Relaxed structures: P63/mmc La(0001) on P-6m2 ZrTe(11-20)

4 cells of La(0001) on 2 of ZrTe(11-20), with [11-20] along [1-101]; the film is strained by +3.3% and +0.9% in the plane and −2.0% along its normal. The learned potential PET-MAD placed the film on the substrate, for up to three pairs of terminations. DFT then relaxed up to 6 Å on each side of the interface, with the rest of the substrate held and the rest of the film rigid, and the same atoms of each slab alone.

The interface (La16Te14Zr14), relaxed in r2SCAN+rVV10:
44
Lattice="3.8735 6.5565 0 -3.8735 6.5565 0 0 0 35.84" pbc="T T F"
Te -1.938 4.064 6.563
Te 1.936 4.064 6.563
Zr -0.004 6.012 7.46
Zr -0.004 12.568 7.46
Zr 0.001 3.297 8.782
Te -1.938 7.626 8.819
Te 1.936 7.626 8.819
Zr 0.001 9.854 8.782
Te -1.937 4.335 10.707
Te 1.936 4.335 10.707
Zr 0 6.511 10.725
Zr 0 13.068 10.725
Zr 0 3.278 12.612
Te -1.937 7.649 12.612
Te 1.937 7.649 12.612
Zr 0 9.835 12.612
Zr 0.001 0.003 14.502
Te -1.935 4.371 14.504
Te 1.938 4.371 14.504
Zr 0.001 6.559 14.501
Zr 0.003 3.262 16.385
Te -1.934 7.626 16.414
Te 1.938 7.626 16.415
Zr 0.002 9.82 16.385
Zr 0.002 6.464 18.219
Zr 0.002 13.02 18.218
Te -1.93 4.245 18.363
Te 1.943 4.245 18.363
La 0.031 2.519 20.32
La 0.032 9.076 20.32
La -1.867 5.811 21.207
La 2.006 5.809 21.208
La 1.575 3.434 23.676
La 1.575 9.991 23.676
La -0.297 6.912 23.876
La 3.576 6.912 23.877
La -0.283 2.511 26.806
La -2.219 5.789 26.806
La 1.654 5.789 26.806
La -0.283 9.067 26.806
La -0.286 4.676 29.529
La -2.223 7.954 29.529
La 1.65 7.954 29.529
La -0.286 11.233 29.529

The strained slab of P63/mmc La(0001) alone (La16), relaxed in r2SCAN+rVV10:
16
Lattice="3.8735 6.5565 0 -3.8735 6.5565 0 0 0 21.6" pbc="T T F"
La -0.795 3.401 6.47
La -2.739 6.684 6.468
La 1.139 6.676 6.473
La -0.806 9.962 6.467
La 1.138 4.491 9.267
La -0.799 7.77 9.263
La 3.076 7.769 9.267
La 1.138 11.048 9.261
La -0.796 3.511 12.339
La -2.733 6.789 12.339
La 1.14 6.789 12.339
La -0.796 10.067 12.339
La 1.137 2.398 15.062
La -0.8 5.676 15.062
La 3.073 5.676 15.062
La 1.137 8.954 15.062
